Relaxed structures: ZrS2 on InSe

In the stack, the two sheets are strained by up to about 3% to share a cell.

The stack (In14S18Se14Zr9), relaxed in r2SCAN+rVV10:
55
Lattice="10.8262 0 0 5.4131 9.3758 0 0 0 25.5656" pbc="T T F"
Se 6.187 0.893 7.038
Se 10.054 2.232 7.036
Se 3.093 3.571 7.036
Se 6.959 4.912 7.037
Se 10.826 6.251 7.034
Se 14.694 7.591 7.035
Se 7.733 8.929 7.036
In 0 0 8.272
In 3.866 1.339 8.271
In 7.734 2.679 8.27
In 11.6 4.019 8.271
In 4.638 5.358 8.27
In 8.507 6.697 8.271
In 12.373 8.035 8.27
In 0.001 0 11.073
In 3.863 1.335 11.068
In 7.738 2.682 11.066
In 11.599 4.022 11.066
In 4.633 5.36 11.067
In 8.509 6.7 11.069
In 12.376 8.029 11.066
Se 6.194 0.888 12.284
Se 10.059 2.241 12.302
Se 3.087 3.565 12.298
Se 6.951 4.917 12.291
Se 10.828 6.25 12.308
Se 14.692 7.593 12.309
Se 7.734 8.923 12.311
S 2.112 1.217 15.643
S 11.138 4.333 15.644
S 5.728 7.462 15.64
S 9.328 7.464 15.642
S 12.937 7.463 15.646
S 5.717 1.217 15.671
S 9.326 1.205 15.652
S 3.928 4.342 15.658
S 7.532 4.328 15.666
Zr 0.31 0.169 17.116
Zr 3.917 0.17 17.122
Zr 7.527 0.168 17.129
Zr 2.115 3.295 17.124
Zr 5.723 3.297 17.136
Zr 9.335 3.293 17.127
Zr 3.92 6.422 17.122
Zr 7.528 6.422 17.122
Zr 11.135 6.419 17.12
S 3.913 2.253 18.599
S 7.532 2.252 18.603
S 11.139 2.25 18.597
S 5.724 5.387 18.6
S 9.335 5.381 18.595
S 12.939 5.382 18.594
S 7.524 8.505 18.596
S 11.131 8.499 18.596
S 14.747 8.503 18.597
